Relaxed structures from a DFT study of an adlayer of SiF on Si-terminated MnP-type RhSi(011) (axes b < a < c)

They can include metastable forms and reference structures, such as a clean host or a free molecule. Learned potentials proposed many of the starting structures, and made any amorphous part.

A slab (F12Rh48Si60), relaxed in rev-vdW-DF2 with the first 48 atoms held:
120
Lattice="13.2151 0 0 -5.5688 11.9845 0 0 0 25" pbc="T T F"
Si 12.645 1.027 6
Si 5.431 1.414 6
Si 7.949 4.023 6
Si 0.735 4.41 6
Si 3.253 7.019 6
Si 9.255 7.406 6
Si -1.443 10.016 6
Si 4.559 10.403 6
Rh 10.353 0.718 6.726
Rh 1.421 2.201 6.726
Rh 5.657 3.714 6.726
Rh 9.94 5.197 6.726
Rh 0.961 6.71 6.726
Rh 5.244 8.194 6.726
Rh -3.735 9.707 6.726
Rh 0.548 11.19 6.726
Rh 3.475 0.243 6.992
Rh 7.711 1.756 6.992
Rh -1.221 3.239 6.992
Rh 3.015 4.752 6.992
Rh 7.298 6.235 6.992
Rh -1.681 7.748 6.992
Rh 2.602 9.231 6.992
Rh 6.838 10.744 6.992
Si 3.701 2.543 7.718
Si 9.702 2.93 7.718
Si -0.995 5.539 7.718
Si 5.006 5.926 7.718
Si 7.524 8.535 7.718
Si 0.31 8.922 7.718
Si 2.828 11.531 7.718
Si -4.386 11.918 7.718
Si 0.161 2.173 8.795
Si 6.162 2.559 8.795
Si 8.68 5.169 8.795
Si 1.466 5.556 8.795
Si 3.984 8.165 8.795
Si -3.23 8.552 8.795
Si -0.712 11.161 8.795
Si 5.289 11.548 8.795
Rh 6.848 0.35 9.521
Rh 11.084 1.863 9.521
Rh 2.152 3.346 9.521
Rh 6.388 4.859 9.521
Rh -2.544 6.343 9.521
Rh 1.692 7.856 9.521
Rh 5.975 9.339 9.521
Rh -3.004 10.852 9.521
Rh 3.764 5.909 9.743
Rh 7.588 11.902 9.742
Rh 4.187 1.392 9.8
Rh 8.454 2.936 9.799
Rh -0.453 4.419 9.807
Rh 8.01 7.384 9.799
Rh -0.938 8.928 9.799
Rh 3.37 10.411 9.807
Si 10.47 4.086 10.443
Si 1.078 10.078 10.443
Si 9.12 0.734 10.477
Si 4.439 3.691 10.512
Si -0.272 6.726 10.476
Si 8.262 9.683 10.512
Si 1.885 1.076 10.595
Si 5.708 7.069 10.595
Si 5.606 0.444 11.536
Si 11.661 0.765 11.55
Si 9.429 6.436 11.536
Si 2.269 6.757 11.55
Si 6.957 3.786 11.609
Si -2.435 9.778 11.609
Si 0.967 3.356 11.656
Si 4.79 9.348 11.657
Rh 3 4.562 12.21
Rh 6.823 10.554 12.209
Rh -1.344 3.091 12.312
Rh 2.479 9.083 12.312
Rh 7.629 1.568 12.369
Rh -1.763 7.56 12.369
Rh 3.356 0.127 12.496
Rh 9.184 4.079 12.5
Rh 0.292 5.533 12.514
Rh 7.18 6.12 12.496
Rh -0.208 10.072 12.5
Rh 4.115 11.525 12.514
Rh 5.035 2.603 12.831
Rh 8.858 8.595 12.832
Rh 0.642 1.124 12.914
Rh 4.466 7.117 12.915
Si 5.247 4.896 13.236
Si -1.995 5.262 13.156
Si -4.146 10.889 13.237
Si 1.828 11.254 13.156
Si 9.875 1.915 13.272
Si 0.483 7.908 13.272
Si 2.641 2.376 13.409
Si 6.465 8.369 13.409
Si 8.649 5.535 14.305
Si -0.743 11.528 14.305
Si 6.399 1.363 14.361
Si 12.15 2.092 14.353
Si -2.993 7.354 14.361
Si 2.758 8.085 14.353
Si 1.31 5.91 14.597
Si 5.133 11.903 14.598
Si 3.66 5.745 14.947
Si 7.483 11.738 14.948
Si 3.966 3.385 15.002
Si 7.786 9.378 15.005
F 7.064 1.833 15.743
F -0.924 2.909 15.726
F 8.148 5.013 15.741
F -2.328 7.824 15.743
F 2.898 8.901 15.726
F -1.244 11.006 15.741
F 0.493 5.727 15.976
F 4.316 11.722 15.977
F 0.432 0.317 16.351
F 4.521 2.801 16.401
F 4.254 6.308 16.351
F 8.343 8.794 16.403

A slab (F12Rh48Si60), relaxed in rev-vdW-DF2 with the first 48 atoms held:
120
Lattice="13.2151 0 0 -5.5688 11.9845 0 0 0 25" pbc="T T F"
Si 12.645 1.027 6
Si 5.431 1.414 6
Si 7.949 4.023 6
Si 0.735 4.41 6
Si 3.253 7.019 6
Si 9.255 7.406 6
Si -1.443 10.016 6
Si 4.559 10.403 6
Rh 10.353 0.718 6.726
Rh 1.421 2.201 6.726
Rh 5.657 3.714 6.726
Rh 9.94 5.197 6.726
Rh 0.961 6.71 6.726
Rh 5.244 8.194 6.726
Rh -3.735 9.707 6.726
Rh 0.548 11.19 6.726
Rh 3.475 0.243 6.992
Rh 7.711 1.756 6.992
Rh -1.221 3.239 6.992
Rh 3.015 4.752 6.992
Rh 7.298 6.235 6.992
Rh -1.681 7.748 6.992
Rh 2.602 9.231 6.992
Rh 6.838 10.744 6.992
Si 3.701 2.543 7.718
Si 9.702 2.93 7.718
Si -0.995 5.539 7.718
Si 5.006 5.926 7.718
Si 7.524 8.535 7.718
Si 0.31 8.922 7.718
Si 2.828 11.531 7.718
Si -4.386 11.918 7.718
Si 0.161 2.173 8.795
Si 6.162 2.559 8.795
Si 8.68 5.169 8.795
Si 1.466 5.556 8.795
Si 3.984 8.165 8.795
Si -3.23 8.552 8.795
Si -0.712 11.161 8.795
Si 5.289 11.548 8.795
Rh 6.848 0.35 9.521
Rh 11.084 1.863 9.521
Rh 2.152 3.346 9.521
Rh 6.388 4.859 9.521
Rh -2.544 6.343 9.521
Rh 1.692 7.856 9.521
Rh 5.975 9.339 9.521
Rh -3.004 10.852 9.521
Rh 3.769 5.919 9.747
Rh 4.197 1.405 9.802
Rh 8.458 2.944 9.809
Rh -0.463 4.404 9.821
Rh 8.017 7.39 9.826
Rh -0.941 8.917 9.8
Rh 3.367 10.4 9.781
Rh 7.586 11.918 9.751
Si 9.117 0.733 10.447
Si 1.077 10.072 10.431
Si 4.443 3.706 10.496
Si 10.48 4.066 10.489
Si -0.274 6.716 10.481
Si 8.237 9.715 10.471
Si 1.899 1.081 10.556
Si 5.716 7.07 10.614
Si 5.603 0.422 11.522
Si 9.417 6.361 11.537
Si 2.255 6.736 11.548
Si 11.65 0.76 11.561
Si 6.959 3.805 11.618
Si -2.462 9.745 11.599
Si 0.926 3.339 11.67
Si 4.81 9.33 11.669
Rh 2.979 4.537 12.187
Rh 6.815 10.561 12.211
Rh 2.467 9.061 12.283
Rh 3.353 0.082 12.425
Rh 7.609 1.558 12.353
Rh -1.366 3.04 12.422
Rh -1.792 7.533 12.377
Rh 9.181 4.082 12.543
Rh 0.269 5.516 12.518
Rh -0.217 10.054 12.484
Rh 4.07 11.506 12.461
Rh 7.153 6.084 12.564
Rh 8.781 8.513 12.565
Rh 0.684 1.094 12.766
Rh 5.006 2.591 12.767
Rh 4.467 7.119 12.878
Si 1.804 11.236 13.126
Si 9.878 1.863 13.215
Si 5.225 4.884 13.242
Si -2.007 5.255 13.228
Si 0.462 7.892 13.266
Si -4.12 10.79 13.261
Si 2.633 2.325 13.362
Si 6.507 8.464 13.497
Si 6.355 1.367 14.335
Si -3.161 7.485 14.309
Si 2.747 8.062 14.328
Si -0.784 11.532 14.272
Si 12.135 1.692 14.408
Si 8.633 5.556 14.356
Si 1.302 5.877 14.586
Si 4.83 11.72 14.691
Si 3.653 5.735 14.928
Si 3.912 3.36 14.97
Si -5.259 11.603 15.057
Si 6.256 9.957 15.345
F 6.974 1.898 15.712
F -0.894 2.579 15.745
F -2.692 8.122 15.708
F 2.889 8.896 15.694
F -1.295 11.017 15.706
F 9.313 0.115 15.841
F 8.162 5.032 15.801
F 0.496 5.703 15.972
F 4.246 6.282 16.336
F 1.037 0.25 16.356
F 4.448 2.763 16.37
F 6.14 9.437 16.871

A slab (F16Rh48Si64), relaxed in rev-vdW-DF2 with the first 48 atoms held:
128
Lattice="13.2151 0 0 -5.5688 11.9845 0 0 0 25" pbc="T T F"
Si 12.645 1.027 6
Si 5.431 1.414 6
Si 7.949 4.023 6
Si 0.735 4.41 6
Si 3.253 7.019 6
Si 9.255 7.406 6
Si -1.443 10.016 6
Si 4.559 10.403 6
Rh 10.353 0.718 6.726
Rh 1.421 2.201 6.726
Rh 5.657 3.714 6.726
Rh 9.94 5.197 6.726
Rh 0.961 6.71 6.726
Rh 5.244 8.194 6.726
Rh -3.735 9.707 6.726
Rh 0.548 11.19 6.726
Rh 3.475 0.243 6.992
Rh 7.711 1.756 6.992
Rh -1.221 3.239 6.992
Rh 3.015 4.752 6.992
Rh 7.298 6.235 6.992
Rh -1.681 7.748 6.992
Rh 2.602 9.231 6.992
Rh 6.838 10.744 6.992
Si 3.701 2.543 7.718
Si 9.702 2.93 7.718
Si -0.995 5.539 7.718
Si 5.006 5.926 7.718
Si 7.524 8.535 7.718
Si 0.31 8.922 7.718
Si 2.828 11.531 7.718
Si -4.386 11.918 7.718
Si 0.161 2.173 8.795
Si 6.162 2.559 8.795
Si 8.68 5.169 8.795
Si 1.466 5.556 8.795
Si 3.984 8.165 8.795
Si -3.23 8.552 8.795
Si -0.712 11.161 8.795
Si 5.289 11.548 8.795
Rh 6.848 0.35 9.521
Rh 11.084 1.863 9.521
Rh 2.152 3.346 9.521
Rh 6.388 4.859 9.521
Rh -2.544 6.343 9.521
Rh 1.692 7.856 9.521
Rh 5.975 9.339 9.521
Rh -3.004 10.852 9.521
Rh 8.454 2.931 9.747
Rh 3.765 5.917 9.73
Rh 4.22 1.401 9.843
Rh -0.466 4.409 9.804
Rh 8.025 7.389 9.806
Rh -0.948 8.934 9.8
Rh 3.354 10.402 9.77
Rh 7.58 11.902 9.77
Si 9.144 0.726 10.404
Si 4.441 3.706 10.453
Si 10.459 4.077 10.47
Si -0.299 6.731 10.452
Si 8.287 9.687 10.514
Si 1.05 10.085 10.488
Si 1.91 1.059 10.556
Si 5.724 7.061 10.559
Si 2.228 6.714 11.517
Si 11.651 0.804 11.595
Si 0.913 3.35 11.633
Si 6.959 3.745 11.586
Si 9.433 6.37 11.586
Si 4.73 9.317 11.568
Si 5.601 0.31 11.65
Si -2.482 9.796 11.657
Rh 2.952 4.524 12.118
Rh 7.644 1.516 12.168
Rh 2.463 9.065 12.234
Rh 6.716 10.491 12.247
Rh -1.362 3.077 12.348
Rh -1.796 7.567 12.347
Rh 3.316 0.102 12.441
Rh 9.185 4.094 12.444
Rh 7.111 6.039 12.425
Rh 0.248 5.529 12.488
Rh 4.142 11.533 12.468
Rh -0.202 10.058 12.636
Rh 0.672 1.119 12.687
Rh 5.011 2.556 12.69
Rh 8.761 8.557 12.665
Rh 4.402 7.072 12.801
Si 5.155 4.853 13.124
Si 9.804 1.87 13.243
Si 0.494 7.861 13.176
Si 2.661 2.326 13.306
Si -2.025 5.254 13.285
Si 6.398 8.323 13.305
Si 1.985 11.182 13.335
Si -4.292 10.844 13.461
Si 6.549 1.681 14.262
Si -3.068 7.448 14.303
Si 2.719 8.031 14.283
Si 5.553 11.044 14.312
Si -0.564 2.44 14.473
Si 1.23 5.907 14.586
Si -2.38 11.304 14.723
Si 7.744 5.631 14.762
Si 3.97 3.296 14.926
Si 3.573 5.652 14.876
Si 13.062 0.121 15.014
Si 7.731 7.926 15.09
Si -0.447 10.071 15.055
F 7.4 2.608 15.298
F 0.514 3.313 15.342
Si 9.922 4.911 15.313
Si 10.455 2.57 15.381
F 5.009 10.044 15.462
Si 1.146 11.656 15.469
F 6.59 4.958 15.698
F -2.51 8.067 15.684
F 2.723 8.787 15.696
F 3.033 0.501 15.826
F 0.398 5.963 15.961
F -0.18 8.847 16.074
F 4.625 2.778 16.307
F 4.122 6.243 16.284
F 8.014 8.939 16.313
F 0.341 0.169 16.549
F 10.093 1.831 16.766
F 10.39 5.45 16.774
F 2.023 11.846 16.8

A slab (F16Rh48Si64), relaxed in rev-vdW-DF2 with the first 48 atoms held:
128
Lattice="13.2151 0 0 -5.5688 11.9845 0 0 0 25" pbc="T T F"
Si 12.645 1.027 6
Si 5.431 1.414 6
Si 7.949 4.023 6
Si 0.735 4.41 6
Si 3.253 7.019 6
Si 9.255 7.406 6
Si -1.443 10.016 6
Si 4.559 10.403 6
Rh 10.353 0.718 6.726
Rh 1.421 2.201 6.726
Rh 5.657 3.714 6.726
Rh 9.94 5.197 6.726
Rh 0.961 6.71 6.726
Rh 5.244 8.194 6.726
Rh -3.735 9.707 6.726
Rh 0.548 11.19 6.726
Rh 3.475 0.243 6.992
Rh 7.711 1.756 6.992
Rh -1.221 3.239 6.992
Rh 3.015 4.752 6.992
Rh 7.298 6.235 6.992
Rh -1.681 7.748 6.992
Rh 2.602 9.231 6.992
Rh 6.838 10.744 6.992
Si 3.701 2.543 7.718
Si 9.702 2.93 7.718
Si -0.995 5.539 7.718
Si 5.006 5.926 7.718
Si 7.524 8.535 7.718
Si 0.31 8.922 7.718
Si 2.828 11.531 7.718
Si -4.386 11.918 7.718
Si 0.161 2.173 8.795
Si 6.162 2.559 8.795
Si 8.68 5.169 8.795
Si 1.466 5.556 8.795
Si 3.984 8.165 8.795
Si -3.23 8.552 8.795
Si -0.712 11.161 8.795
Si 5.289 11.548 8.795
Rh 6.848 0.35 9.521
Rh 11.084 1.863 9.521
Rh 2.152 3.346 9.521
Rh 6.388 4.859 9.521
Rh -2.544 6.343 9.521
Rh 1.692 7.856 9.521
Rh 5.975 9.339 9.521
Rh -3.004 10.852 9.521
Rh 3.767 5.921 9.725
Rh 3.349 10.379 9.724
Rh 4.204 1.406 9.794
Rh 8.465 2.91 9.778
Rh -0.47 4.412 9.818
Rh 8.031 7.397 9.783
Rh -0.94 8.931 9.814
Rh 7.566 11.902 9.796
Si 4.445 3.7 10.45
Si 1.074 10.082 10.439
Si 9.173 0.668 10.545
Si 1.893 1.08 10.536
Si 10.452 4.082 10.495
Si -0.284 6.726 10.465
Si 5.718 7.096 10.548
Si 8.262 9.692 10.535
Si 2.244 6.74 11.53
Si 5.589 0.371 11.55
Si 11.649 0.816 11.638
Si 0.91 3.377 11.629
Si 6.962 3.73 11.581
Si 9.479 6.401 11.595
Si 4.77 9.439 11.601
Si -2.469 9.803 11.629
Rh 2.97 4.542 12.103
Rh 2.515 9.101 12.221
Rh 7.641 1.531 12.265
Rh 7.134 6.057 12.303
Rh 3.326 0.151 12.352
Rh -1.357 3.112 12.413
Rh -1.77 7.585 12.383
Rh 6.72 10.512 12.376
Rh 9.165 4.134 12.517
Rh 0.268 5.553 12.511
Rh -0.196 10.067 12.513
Rh 0.695 1.147 12.691
Rh 5.016 2.561 12.726
Rh 8.815 8.626 12.668
Rh 4.443 7.084 12.815
Rh 4.183 11.646 12.846
Si 5.177 4.867 13.103
Si 1.866 11.245 13.098
Si 0.51 7.906 13.23
Si 9.83 2.02 13.283
Si 2.657 2.373 13.285
Si 6.486 8.257 13.328
Si -1.989 5.299 13.396
Si -4.125 10.869 13.479
Si 6.345 1.357 14.282
Si 2.772 8.076 14.277
Si -2.914 7.689 14.358
Si -0.52 2.395 14.506
Si 7.913 5.351 14.562
Si 1.252 5.935 14.608
Si 5.79 10.876 14.581
Si -2.207 11.53 14.685
Si 0.026 11.035 14.752
Si 3.936 3.362 14.922
Si 3.616 5.719 14.868
Si 0.073 0.071 15.049
Si 7.915 7.637 15.056
Si 9.83 0.573 15.281
F 0.579 3.313 15.321
F 6.723 4.597 15.397
Si 10.055 4.773 15.422
F 7.002 2.024 15.587
F -2.171 8.326 15.638
F 5.486 9.619 15.57
F 2.913 8.832 15.675
F 3.014 0.709 15.766
F 8.508 0.04 16.042
Si 10.844 2.551 15.998
F 0.435 6.011 15.994
F 0.583 10.249 16.038
F 4.517 2.904 16.348
F 4.238 6.267 16.262
F 8.102 8.465 16.432
F 0.55 0.21 16.586
F 10.345 5.608 16.79
F 11.181 2.628 17.574

A slab (F16Rh48Si64), relaxed in rev-vdW-DF2 with the first 48 atoms held:
128
Lattice="13.2151 0 0 -5.5688 11.9845 0 0 0 25" pbc="T T F"
Si 12.645 1.027 6
Si 5.431 1.414 6
Si 7.949 4.023 6
Si 0.735 4.41 6
Si 3.253 7.019 6
Si 9.255 7.406 6
Si -1.443 10.016 6
Si 4.559 10.403 6
Rh 10.353 0.718 6.726
Rh 1.421 2.201 6.726
Rh 5.657 3.714 6.726
Rh 9.94 5.197 6.726
Rh 0.961 6.71 6.726
Rh 5.244 8.194 6.726
Rh -3.735 9.707 6.726
Rh 0.548 11.19 6.726
Rh 3.475 0.243 6.992
Rh 7.711 1.756 6.992
Rh -1.221 3.239 6.992
Rh 3.015 4.752 6.992
Rh 7.298 6.235 6.992
Rh -1.681 7.748 6.992
Rh 2.602 9.231 6.992
Rh 6.838 10.744 6.992
Si 3.701 2.543 7.718
Si 9.702 2.93 7.718
Si -0.995 5.539 7.718
Si 5.006 5.926 7.718
Si 7.524 8.535 7.718
Si 0.31 8.922 7.718
Si 2.828 11.531 7.718
Si -4.386 11.918 7.718
Si 0.161 2.173 8.795
Si 6.162 2.559 8.795
Si 8.68 5.169 8.795
Si 1.466 5.556 8.795
Si 3.984 8.165 8.795
Si -3.23 8.552 8.795
Si -0.712 11.161 8.795
Si 5.289 11.548 8.795
Rh 6.848 0.35 9.521
Rh 11.084 1.863 9.521
Rh 2.152 3.346 9.521
Rh 6.388 4.859 9.521
Rh -2.544 6.343 9.521
Rh 1.692 7.856 9.521
Rh 5.975 9.339 9.521
Rh -3.004 10.852 9.521
Rh 3.77 5.914 9.728
Rh 3.343 10.375 9.717
Rh 4.198 1.393 9.775
Rh 8.463 2.905 9.791
Rh -0.472 4.416 9.812
Rh 8.029 7.39 9.777
Rh -0.943 8.927 9.811
Rh 7.569 11.908 9.783
Si 1.88 1.105 10.514
Si 4.446 3.679 10.474
Si 10.451 4.081 10.497
Si -0.277 6.725 10.459
Si 5.719 7.09 10.549
Si 8.265 9.692 10.512
Si 1.062 10.089 10.465
Si 9.171 0.659 10.555
Si 5.621 0.367 11.547
Si 2.254 6.746 11.526
Si 11.656 0.829 11.636
Si 0.908 3.401 11.604
Si 6.966 3.713 11.592
Si 9.475 6.387 11.595
Si 4.77 9.445 11.603
Si -2.458 9.782 11.612
Rh 2.981 4.553 12.107
Rh 2.519 9.109 12.2
Rh 3.306 0.118 12.313
Rh 7.657 1.542 12.317
Rh 7.131 6.038 12.291
Rh 6.75 10.524 12.339
Rh -1.35 3.135 12.397
Rh -1.771 7.579 12.371
Rh 9.169 4.135 12.536
Rh 0.274 5.572 12.516
Rh -0.192 10.085 12.547
Rh 8.822 8.624 12.642
Rh 0.69 1.165 12.706
Rh 4.455 7.08 12.821
Rh 4.994 2.507 12.871
Rh 4.216 11.649 12.851
Si 5.179 4.849 13.124
Si 0.519 7.919 13.224
Si 1.943 11.22 13.233
Si 9.867 2.026 13.301
Si 2.586 2.458 13.309
Si 6.506 8.25 13.318
Si -1.975 5.301 13.415
Si -4.133 10.904 13.371
Si 6.49 1.416 14.33
Si -2.908 7.768 14.346
Si 2.783 8.104 14.254
Si 4.189 0.261 14.385
Si -0.489 2.38 14.477
Si 7.976 5.299 14.557
Si 1.246 5.978 14.618
Si 5.915 10.896 14.579
Si 3.615 5.786 14.873
Si 0.336 10.821 14.854
Si 3.866 3.447 14.962
Si 7.948 7.593 15.041
Si -5.282 11.952 15.074
Si 9.916 0.556 15.277
F 0.567 3.337 15.311
F 6.78 4.545 15.39
Si 10.121 4.75 15.455
F 5.539 9.614 15.521
F -2.187 8.53 15.569
F 2.885 8.902 15.638
F 3.321 0.558 15.714
F 6.963 1.969 15.752
Si 10.915 2.513 16.008
F 0.43 6.059 16.006
F 8.616 0.034 16.088
F 4.246 6.331 16.266
F 0.514 10.273 16.345
F 4.424 2.976 16.395
F 8.084 8.375 16.45
F 0.739 0.419 16.558
F 10.424 5.607 16.805
F 11.33 2.586 17.566

A slab (F16Rh48Si64), relaxed in rev-vdW-DF2 with the first 48 atoms held:
128
Lattice="13.2151 0 0 -5.5688 11.9845 0 0 0 25" pbc="T T F"
Si 12.645 1.027 6
Si 5.431 1.414 6
Si 7.949 4.023 6
Si 0.735 4.41 6
Si 3.253 7.019 6
Si 9.255 7.406 6
Si -1.443 10.016 6
Si 4.559 10.403 6
Rh 10.353 0.718 6.726
Rh 1.421 2.201 6.726
Rh 5.657 3.714 6.726
Rh 9.94 5.197 6.726
Rh 0.961 6.71 6.726
Rh 5.244 8.194 6.726
Rh -3.735 9.707 6.726
Rh 0.548 11.19 6.726
Rh 3.475 0.243 6.992
Rh 7.711 1.756 6.992
Rh -1.221 3.239 6.992
Rh 3.015 4.752 6.992
Rh 7.298 6.235 6.992
Rh -1.681 7.748 6.992
Rh 2.602 9.231 6.992
Rh 6.838 10.744 6.992
Si 3.701 2.543 7.718
Si 9.702 2.93 7.718
Si -0.995 5.539 7.718
Si 5.006 5.926 7.718
Si 7.524 8.535 7.718
Si 0.31 8.922 7.718
Si 2.828 11.531 7.718
Si -4.386 11.918 7.718
Si 0.161 2.173 8.795
Si 6.162 2.559 8.795
Si 8.68 5.169 8.795
Si 1.466 5.556 8.795
Si 3.984 8.165 8.795
Si -3.23 8.552 8.795
Si -0.712 11.161 8.795
Si 5.289 11.548 8.795
Rh 6.848 0.35 9.521
Rh 11.084 1.863 9.521
Rh 2.152 3.346 9.521
Rh 6.388 4.859 9.521
Rh -2.544 6.343 9.521
Rh 1.692 7.856 9.521
Rh 5.975 9.339 9.521
Rh -3.004 10.852 9.521
Rh 4.226 1.416 9.737
Rh -0.469 4.413 9.736
Rh 8.049 7.409 9.737
Rh 3.354 10.405 9.736
Rh 8.448 2.921 9.801
Rh 3.752 5.917 9.802
Rh -0.944 8.913 9.801
Rh 7.575 11.909 9.802
Si 1.956 1.082 10.447
Si 10.476 4.078 10.446
Si 5.779 7.074 10.447
Si 1.084 10.07 10.446
Si 9.13 0.695 10.544
Si 4.433 3.691 10.543
Si -0.262 6.687 10.544
Si 8.256 9.684 10.543
Si 5.585 0.401 11.538
Si 0.89 3.398 11.538
Si 9.409 6.393 11.538
Si 4.713 9.39 11.539
Si 11.57 0.767 11.675
Si 6.874 3.763 11.675
Si 2.178 6.759 11.675
Si -2.518 9.755 11.675
Rh 3.312 0.11 12.182
Rh -1.385 3.108 12.18
Rh 7.135 6.102 12.182
Rh 2.439 9.101 12.18
Rh 7.591 1.524 12.351
Rh 2.895 4.52 12.353
Rh -1.801 7.516 12.351
Rh 6.718 10.512 12.354
Rh 0.62 1.052 12.475
Rh 9.139 4.047 12.476
Rh 4.443 7.044 12.475
Rh -0.253 10.04 12.476
Rh 4.961 2.587 12.714
Rh 0.265 5.585 12.717
Rh 8.784 8.58 12.714
Rh 4.088 11.577 12.717
Si 2.588 2.252 13.206
Si -2.11 5.249 13.207
Si 6.411 8.244 13.207
Si 1.714 11.241 13.207
Si 9.94 1.957 13.393
Si 5.241 4.953 13.393
Si 0.548 7.949 13.393
Si -4.151 10.945 13.393
Si 6.317 1.312 14.341
Si 1.62 4.308 14.343
Si -3.074 7.304 14.341
Si 5.443 10.3 14.343
Si 0.283 1.891 14.64
Si 8.784 4.872 14.639
Si 4.106 7.883 14.639
Si -0.605 10.866 14.639
Si 3.908 1.394 14.969
Si -0.792 4.402 14.973
Si 7.731 7.385 14.969
Si 3.031 10.394 14.973
Si 11.299 2.293 15.303
Si 6.592 5.284 15.308
Si 1.907 8.285 15.303
Si -2.798 11.276 15.307
F 7.027 1.836 15.691
F 2.33 4.829 15.693
F -2.365 7.829 15.691
F 6.153 10.822 15.694
F 1.024 1.387 16.008
F 9.538 4.38 16.005
F 4.847 7.38 16.008
F 0.146 10.372 16.005
F 4.121 2.285 16.301
F -0.58 5.294 16.305
F 7.944 8.276 16.301
F 3.243 11.286 16.305
F 10.934 1.964 16.83
F 6.223 4.959 16.835
F 1.541 7.956 16.83
F -3.167 10.95 16.834

A slab (F20Rh48Si68), relaxed in rev-vdW-DF2 with the first 48 atoms held:
136
Lattice="13.2151 0 0 -5.5688 11.9845 0 0 0 25" pbc="T T F"
Si 12.645 1.027 6
Si 5.431 1.414 6
Si 7.949 4.023 6
Si 0.735 4.41 6
Si 3.253 7.019 6
Si 9.255 7.406 6
Si -1.443 10.016 6
Si 4.559 10.403 6
Rh 10.353 0.718 6.726
Rh 1.421 2.201 6.726
Rh 5.657 3.714 6.726
Rh 9.94 5.197 6.726
Rh 0.961 6.71 6.726
Rh 5.244 8.194 6.726
Rh -3.735 9.707 6.726
Rh 0.548 11.19 6.726
Rh 3.475 0.243 6.992
Rh 7.711 1.756 6.992
Rh -1.221 3.239 6.992
Rh 3.015 4.752 6.992
Rh 7.298 6.235 6.992
Rh -1.681 7.748 6.992
Rh 2.602 9.231 6.992
Rh 6.838 10.744 6.992
Si 3.701 2.543 7.718
Si 9.702 2.93 7.718
Si -0.995 5.539 7.718
Si 5.006 5.926 7.718
Si 7.524 8.535 7.718
Si 0.31 8.922 7.718
Si 2.828 11.531 7.718
Si -4.386 11.918 7.718
Si 0.161 2.173 8.795
Si 6.162 2.559 8.795
Si 8.68 5.169 8.795
Si 1.466 5.556 8.795
Si 3.984 8.165 8.795
Si -3.23 8.552 8.795
Si -0.712 11.161 8.795
Si 5.289 11.548 8.795
Rh 6.848 0.35 9.521
Rh 11.084 1.863 9.521
Rh 2.152 3.346 9.521
Rh 6.388 4.859 9.521
Rh -2.544 6.343 9.521
Rh 1.692 7.856 9.521
Rh 5.975 9.339 9.521
Rh -3.004 10.852 9.521
Rh 4.196 1.396 9.753
Rh 8.462 2.946 9.782
Rh -0.5 4.392 9.753
Rh 3.766 5.942 9.782
Rh 8.019 7.388 9.753
Rh -0.93 8.938 9.782
Rh 3.323 10.384 9.753
Rh 7.589 11.934 9.782
Si 9.152 0.693 10.51
Si 1.945 1.057 10.501
Si 4.456 3.69 10.51
Si 10.464 4.053 10.501
Si -0.24 6.686 10.51
Si 5.769 7.05 10.502
Si 8.279 9.682 10.51
Si 1.072 10.046 10.501
Si 5.532 0.417 11.51
Si 0.836 3.413 11.51
Si 9.355 6.409 11.51
Si 4.659 9.405 11.51
Si 11.543 0.815 11.677
Si 6.847 3.811 11.677
Si 2.151 6.807 11.677
Si -2.545 9.803 11.677
Rh 7.625 1.58 12.2
Rh 2.929 4.576 12.2
Rh -1.767 7.572 12.2
Rh 6.752 10.568 12.2
Rh 3.275 0.113 12.387
Rh -1.421 3.109 12.387
Rh 7.098 6.106 12.387
Rh 2.402 9.102 12.387
Rh 0.593 1.101 12.517
Rh 9.112 4.097 12.517
Rh 4.416 7.093 12.518
Rh -0.28 10.089 12.517
Rh 4.938 2.568 12.762
Rh 0.242 5.564 12.762
Rh 8.761 8.56 12.762
Rh 4.065 11.556 12.762
Si 2.565 2.339 13.134
Si -2.131 5.335 13.134
Si 6.388 8.332 13.135
Si 1.692 11.328 13.135
Si 9.806 1.925 13.483
Si 5.111 4.921 13.484
Si 0.415 7.917 13.484
Si -4.282 10.913 13.484
Si 6.49 1.438 14.189
Si 1.794 4.434 14.189
Si -2.902 7.431 14.189
Si 5.617 10.427 14.189
Si 0.411 2.371 14.547
Si 8.931 5.368 14.547
Si 4.234 8.364 14.547
Si -0.462 11.36 14.547
Si 4.042 1.435 14.946
Si -0.654 4.431 14.946
Si 7.865 7.427 14.946
Si 3.169 10.423 14.946
F 7.262 1.786 15.553
F 2.566 4.782 15.554
F -2.13 7.778 15.554
F 6.389 10.774 15.554
Si 10.149 2.027 15.895
Si 5.454 5.023 15.896
Si 0.758 8.018 15.896
Si -3.938 11.014 15.896
Si 1.878 1.339 16.053
Si 10.397 4.336 16.053
Si 5.701 7.332 16.053
Si 1.005 10.328 16.053
F 11.586 1.328 16.183
F 4.728 2.218 16.221
F 6.891 4.324 16.183
F 0.031 5.215 16.22
F 2.195 7.319 16.183
F 8.551 8.212 16.22
F -2.501 10.316 16.183
F 3.855 11.207 16.221
F 9.24 1.587 17.13
F 4.544 4.582 17.129
F -0.152 7.579 17.13
F -4.848 10.575 17.13
F 2.027 2.007 17.506
F 10.546 5.004 17.506
F 5.85 8 17.506
F 1.153 10.996 17.506
